Relaxed structures: Ta9Ir

A uniaxial stress strained Ta9Ir along [010]. Positive strain is tensile. Indices refer to the conventional cell of the ordered crystal (C2/m). On the cubic axes of the simpler crystal in which Ta and Ir aren't told apart, [010] is of the type <110>. The atoms and the rest of the lattice relaxed, so that the only stress is the imposed one.

Ta9Ir (C2/m), relaxed in r2SCAN (VASP):
{"group": "C2/m", "cell": {"a": 13.875, "b": 4.65, "c": 5.663, "beta": 105.93}, "sites": [["Ir", "2c", 0, 0, 0.5], ["Ta", "2a", 0, 0, 0], ["Ta", "4i", 0.0981, 0.5, 0.4007], ["Ta", "4i", 0.1003, 0.5, 0.9081], ["Ta", "4i", 0.1988, 0, 0.7967], ["Ta", "4i", 0.203, 0, 0.3011]]}

Ta9Ir (C2/m), -2% uniaxial strain along [010], relaxed in r2SCAN (VASP):
{"group": "C2/m", "cell": {"a": 13.974, "b": 4.557, "c": 5.709, "beta": 105.96}, "sites": [["Ir", "2c", 0, 0, 0.5], ["Ta", "2a", 0, 0, 0], ["Ta", "4i", 0.0981, 0.5, 0.4008], ["Ta", "4i", 0.1, 0.5, 0.9077], ["Ta", "4i", 0.1988, 0, 0.7967], ["Ta", "4i", 0.2028, 0, 0.3011]]}

Ta9Ir (C2/m), -2% uniaxial strain along [010], relaxed in PBEsol (VASP):
{"group": "C2/m", "cell": {"a": 13.864, "b": 4.522, "c": 5.673, "beta": 105.96}, "sites": [["Ir", "2c", 0, 0, 0.5], ["Ta", "2a", 0, 0, 0], ["Ta", "4i", 0.0982, 0.5, 0.4002], ["Ta", "4i", 0.0997, 0.5, 0.9052], ["Ta", "4i", 0.1989, 0, 0.7965], ["Ta", "4i", 0.2023, 0, 0.3007]]}

Ta9Ir (C2/m), -1% uniaxial strain along [010], relaxed in r2SCAN (VASP):
{"group": "C2/m", "cell": {"a": 13.921, "b": 4.604, "c": 5.686, "beta": 105.94}, "sites": [["Ir", "2c", 0, 0, 0.5], ["Ta", "2a", 0, 0, 0], ["Ta", "4i", 0.0982, 0.5, 0.4008], ["Ta", "4i", 0.1002, 0.5, 0.908], ["Ta", "4i", 0.1989, 0, 0.7967], ["Ta", "4i", 0.2029, 0, 0.3012]]}

Ta9Ir (C2/m), -1% uniaxial strain along [010], relaxed in PBEsol (VASP):
{"group": "C2/m", "cell": {"a": 13.81, "b": 4.568, "c": 5.65, "beta": 105.93}, "sites": [["Ir", "2c", 0, 0, 0.5], ["Ta", "2a", 0, 0, 0], ["Ta", "4i", 0.0982, 0.5, 0.4003], ["Ta", "4i", 0.0999, 0.5, 0.9056], ["Ta", "4i", 0.199, 0, 0.7965], ["Ta", "4i", 0.2023, 0, 0.3007]]}

Ta9Ir (C2/m), +1% uniaxial strain along [010], relaxed in r2SCAN (VASP):
{"group": "C2/m", "cell": {"a": 13.833, "b": 4.697, "c": 5.64, "beta": 105.91}, "sites": [["Ir", "2c", 0, 0, 0.5], ["Ta", "2a", 0, 0, 0], ["Ta", "4i", 0.0981, 0.5, 0.4006], ["Ta", "4i", 0.1003, 0.5, 0.9081], ["Ta", "4i", 0.1987, 0, 0.7966], ["Ta", "4i", 0.2031, 0, 0.3009]]}

Ta9Ir (C2/m), +1% uniaxial strain along [010], relaxed in PBEsol (VASP):
{"group": "C2/m", "cell": {"a": 13.712, "b": 4.66, "c": 5.607, "beta": 105.85}, "sites": [["Ir", "2c", 0, 0, 0.5], ["Ta", "2a", 0, 0, 0], ["Ta", "4i", 0.0982, 0.5, 0.4004], ["Ta", "4i", 0.1001, 0.5, 0.906], ["Ta", "4i", 0.1989, 0, 0.7963], ["Ta", "4i", 0.2025, 0, 0.3005]]}

Ta9Ir (C2/m), +2% uniaxial strain along [010], relaxed in r2SCAN (VASP):
{"group": "C2/m", "cell": {"a": 13.795, "b": 4.743, "c": 5.618, "beta": 105.89}, "sites": [["Ir", "2c", 0, 0, 0.5], ["Ta", "2a", 0, 0, 0], ["Ta", "4i", 0.098, 0.5, 0.4005], ["Ta", "4i", 0.1004, 0.5, 0.9081], ["Ta", "4i", 0.1986, 0, 0.7964], ["Ta", "4i", 0.2032, 0, 0.3007]]}

Ta9Ir (C2/m), +2% uniaxial strain along [010], relaxed in PBEsol (VASP):
{"group": "C2/m", "cell": {"a": 13.671, "b": 4.706, "c": 5.585, "beta": 105.8}, "sites": [["Ir", "2c", 0, 0, 0.5], ["Ta", "2a", 0, 0, 0], ["Ta", "4i", 0.0982, 0.5, 0.4004], ["Ta", "4i", 0.1002, 0.5, 0.9062], ["Ta", "4i", 0.1988, 0, 0.7961], ["Ta", "4i", 0.2026, 0, 0.3002]]}

Ta9Ir (C2/m), +2% uniaxial strain along [010], other dimensions held, relaxed in r2SCAN (VASP):
{"group": "C2/m", "cell": {"a": 13.875, "b": 4.743, "c": 5.663, "beta": 105.93}, "sites": [["Ir", "2c", 0, 0, 0.5], ["Ta", "2a", 0, 0, 0], ["Ta", "4i", 0.0981, 0.5, 0.4006], ["Ta", "4i", 0.1004, 0.5, 0.9087], ["Ta", "4i", 0.1986, 0, 0.7964], ["Ta", "4i", 0.2033, 0, 0.3009]]}

Ta9Ir (C2/m), +2% uniaxial strain along [010], other dimensions held, relaxed in PBEsol (VASP):
{"group": "C2/m", "cell": {"a": 13.759, "b": 4.706, "c": 5.628, "beta": 105.9}, "sites": [["Ir", "2c", 0, 0, 0.5], ["Ta", "2a", 0, 0, 0], ["Ta", "4i", 0.0982, 0.5, 0.4005], ["Ta", "4i", 0.1002, 0.5, 0.9067], ["Ta", "4i", 0.1988, 0, 0.7962], ["Ta", "4i", 0.2027, 0, 0.3004]]}
